Relaxed structures: Cmc21 K2Se3(110) on Pnma GeS(100)

2 cells of K2Se3(110) on 6 of GeS(100), with [001] along [010]; the film is strained by +2.8% and −4.9% in the plane and +0.7% along its normal. The learned potential PET-MAD placed the film on the substrate, for up to three pairs of terminations. DFT then relaxed up to 6 Å on each side of the interface, with the rest of the substrate held and the rest of the film rigid, and the same atoms of each slab alone.

The interface (60 Ge, 32 K, 60 S and 48 Se atoms), relaxed in r2SCAN+rVV10:
200
Lattice="7.2042 0 0 0 13.2279 0 0 0 64" pbc="T T F"
Ge 2.701 2.646 6.777
Ge 6.303 2.646 6.777
Ge 2.701 7.055 6.777
Ge 6.303 7.055 6.777
Ge 2.701 11.465 6.777
Ge 6.303 11.465 6.777
S 0.903 4.247 7.088
S 4.505 4.247 7.088
S 0.903 8.656 7.088
S 4.505 8.656 7.088
S 0.903 13.065 7.088
S 4.505 13.065 7.088
S 2.705 2.056 9.119
S 6.307 2.056 9.119
S 2.705 6.465 9.119
S 6.307 6.465 9.119
S 2.705 10.875 9.119
S 6.307 10.875 9.119
Ge 0.904 0.457 9.421
Ge 4.506 0.457 9.421
Ge 0.904 4.867 9.421
Ge 4.506 4.867 9.421
Ge 0.904 9.276 9.421
Ge 4.506 9.276 9.421
Ge 2.702 3.83 12.142
Ge 6.304 3.83 12.142
Ge 2.702 8.24 12.142
Ge 6.304 8.24 12.142
Ge 2.702 12.649 12.142
Ge 6.304 12.649 12.142
S 0.9 2.235 12.438
S 4.503 2.235 12.438
S 0.9 6.644 12.438
S 4.503 6.644 12.438
S 0.9 11.054 12.438
S 4.503 11.054 12.438
S 2.702 0.03 14.507
S 6.304 0.03 14.507
S 2.702 4.44 14.507
S 6.304 4.44 14.507
S 2.702 8.849 14.507
S 6.304 8.849 14.507
Ge 0.9 1.626 14.803
Ge 4.503 1.626 14.803
Ge 0.9 6.035 14.803
Ge 4.503 6.035 14.803
Ge 0.9 10.444 14.803
Ge 4.503 10.444 14.803
Ge 2.702 2.784 17.401
Ge 6.304 2.784 17.401
Ge 2.702 7.193 17.401
Ge 6.304 7.193 17.401
Ge 2.702 11.602 17.401
Ge 6.304 11.602 17.401
S 0.9 4.379 17.697
S 4.503 4.379 17.697
S 0.9 8.788 17.697
S 4.503 8.788 17.697
S 0.9 13.197 17.697
S 4.503 13.197 17.697
S 2.702 2.174 19.767
S 6.304 2.174 19.767
S 2.702 6.584 19.767
S 6.304 6.584 19.767
S 2.702 10.993 19.767
S 6.304 10.993 19.767
Ge 0.9 0.579 20.062
Ge 4.503 0.579 20.062
Ge 0.9 4.988 20.062
Ge 4.503 4.988 20.062
Ge 0.9 9.398 20.062
Ge 4.503 9.398 20.062
Ge 2.702 3.83 22.661
Ge 6.304 3.83 22.661
Ge 2.702 8.24 22.661
Ge 6.304 8.24 22.661
Ge 2.702 12.649 22.661
Ge 6.304 12.649 22.661
S 0.9 2.235 22.956
S 4.503 2.235 22.956
S 0.9 6.644 22.956
S 4.503 6.644 22.956
S 0.9 11.054 22.956
S 4.503 11.054 22.956
S 2.702 0.03 25.026
S 6.304 0.03 25.026
S 2.702 4.44 25.026
S 6.304 4.44 25.026
S 2.702 8.849 25.026
S 6.304 8.849 25.026
Ge 0.9 1.626 25.321
Ge 4.503 1.626 25.321
Ge 0.9 6.035 25.321
Ge 4.503 6.035 25.321
Ge 0.9 10.444 25.321
Ge 4.503 10.444 25.321
Ge 2.703 2.772 27.934
Ge 6.313 2.787 27.939
Ge 2.711 11.472 28.034
Ge 6.301 11.492 27.96
S 0.906 4.356 28.181
Ge 2.684 7.098 28.188
Ge 6.344 7.113 28.165
S 0.918 13.095 28.24
S 4.503 4.356 28.341
S 4.5 13.103 28.266
S 0.905 8.713 28.449
S 4.515 8.704 28.445
S 2.702 2.081 30.299
S 6.33 2.098 30.305
S 6.284 11.017 30.323
S 2.715 10.982 30.438
Ge 0.933 0.475 30.542
S 6.327 6.393 30.523
S 2.709 6.482 30.531
Ge 4.504 0.511 30.574
Ge 0.935 4.758 30.696
Ge 4.479 4.845 30.722
Ge 4.522 9.406 30.718
Ge 0.872 9.483 30.837
Se 0.254 11.086 33.435
K 6.547 1.128 33.51
K 6.536 7.819 33.463
Se 0.087 4.679 33.571
Se 1.564 3.162 34.652
Se 1.647 9.695 34.762
Se 3.88 0.741 35.359
K 4.692 4.055 35.407
Se 3.897 7.37 35.41
K 4.779 10.675 35.362
Se 0.303 2.455 36.54
K 1.216 5.806 36.581
Se 0.289 9.07 36.607
K 1.227 12.386 36.572
Se 5.281 0.138 37.207
Se 5.291 6.734 37.249
Se 3.926 11.799 38.427
K 2.901 1.895 38.547
Se 3.912 5.169 38.451
K 2.909 8.512 38.553
K 6.475 3.412 39.592
K 6.475 10.026 39.592
Se 0.335 0.166 39.697
Se 0.335 6.78 39.697
Se 1.68 5.171 40.871
Se 1.68 11.786 40.871
Se 3.937 2.873 41.63
K 4.838 6.133 41.551
Se 3.937 9.487 41.63
K 4.838 12.747 41.551
Se 0.312 4.506 42.718
Se 0.312 11.12 42.718
K 1.247 1.213 42.774
K 1.247 7.827 42.774
Se 5.304 2.156 43.466
Se 5.304 8.77 43.466
Se 3.932 0.582 44.635
Se 3.932 7.196 44.635
K 2.875 3.939 44.738
K 2.875 10.553 44.738
K 6.475 5.378 45.777
K 6.475 11.992 45.777
Se 0.335 2.132 45.882
Se 0.335 8.746 45.882
Se 1.68 0.524 47.056
Se 1.68 7.138 47.056
K 4.838 1.485 47.737
K 4.838 8.099 47.737
Se 3.937 4.839 47.815
Se 3.937 11.453 47.815
Se 0.312 6.472 48.903
Se 0.312 13.086 48.903
K 1.247 3.18 48.959
K 1.247 9.794 48.959
Se 5.304 4.122 49.651
Se 5.304 10.736 49.651
Se 3.932 2.548 50.82
Se 3.932 9.162 50.82
K 2.875 5.905 50.923
K 2.875 12.519 50.923
K 6.475 0.73 51.963
K 6.475 7.344 51.963
Se 0.335 4.098 52.068
Se 0.335 10.712 52.068
Se 1.672 2.503 53.277
Se 1.672 9.117 53.277
K 4.817 3.471 53.941
K 4.817 10.085 53.941
Se 3.91 0.184 53.97
Se 3.91 6.798 53.97
K 1.119 5.242 55.088
K 1.119 11.856 55.088
Se 0.315 1.902 55.156
Se 0.315 8.516 55.156
Se 5.122 6.058 55.891
Se 5.122 12.672 55.891
K 3.031 1.598 57.029
K 3.031 8.212 57.029
Se 3.567 4.856 57.209
Se 3.567 11.47 57.209

The strained slab of Cmc21 K2Se3(110) alone (32 K and 48 Se atoms), relaxed in r2SCAN+rVV10:
80
Lattice="7.2042 0 0 0 13.2279 0 0 0 38.4" pbc="T T F"
Se 0.022 4.394 7.288
Se 0.021 11.008 7.287
K 6.627 1.043 7.445
K 6.628 7.656 7.447
Se 1.55 3.135 8.579
Se 1.55 9.75 8.578
Se 3.909 0.733 9.326
Se 3.909 7.346 9.326
K 4.735 4.008 9.364
K 4.735 10.621 9.364
Se 0.32 2.449 10.504
K 1.223 5.757 10.505
Se 0.321 9.063 10.503
K 1.224 12.371 10.504
Se 5.301 0.101 11.172
Se 5.3 6.715 11.172
Se 3.924 5.151 12.376
Se 3.924 11.765 12.376
K 2.909 1.86 12.495
K 2.908 8.475 12.495
K 6.48 3.352 13.532
K 6.48 9.966 13.532
Se 0.34 0.106 13.637
Se 0.34 6.72 13.637
Se 1.685 5.112 14.81
Se 1.685 11.726 14.81
K 4.843 6.073 15.491
K 4.843 12.687 15.491
Se 3.942 2.813 15.569
Se 3.942 9.427 15.569
K 1.251 1.154 16.714
Se 0.316 4.446 16.657
K 1.251 7.768 16.714
Se 0.316 11.06 16.657
Se 5.309 2.097 17.406
Se 5.309 8.71 17.406
Se 3.937 0.522 18.575
Se 3.937 7.136 18.575
K 2.88 3.879 18.677
K 2.88 10.493 18.677
K 6.48 5.318 19.717
K 6.48 11.932 19.717
Se 0.34 2.073 19.822
Se 0.34 8.686 19.822
Se 1.685 0.464 20.996
Se 1.685 7.078 20.996
K 4.843 1.425 21.676
K 4.843 8.039 21.676
Se 3.942 4.779 21.755
Se 3.942 11.393 21.755
Se 0.316 6.412 22.843
Se 0.316 13.026 22.843
K 1.251 3.12 22.899
K 1.251 9.734 22.899
Se 5.309 4.063 23.591
Se 5.309 10.677 23.591
Se 3.937 2.488 24.76
Se 3.937 9.102 24.76
K 2.88 5.845 24.863
K 2.88 12.459 24.863
K 6.48 0.67 25.902
K 6.48 7.284 25.902
Se 0.34 4.039 26.007
Se 0.34 10.652 26.007
Se 1.677 2.443 27.216
Se 1.677 9.057 27.216
Se 3.915 0.124 27.91
K 4.822 3.411 27.88
Se 3.915 6.738 27.91
K 4.822 10.025 27.88
K 1.124 5.182 29.027
K 1.124 11.796 29.027
Se 0.32 1.842 29.095
Se 0.32 8.456 29.095
Se 5.127 5.998 29.831
Se 5.127 12.612 29.831
K 3.036 1.538 30.969
K 3.036 8.152 30.969
Se 3.572 4.796 31.148
Se 3.572 11.41 31.148
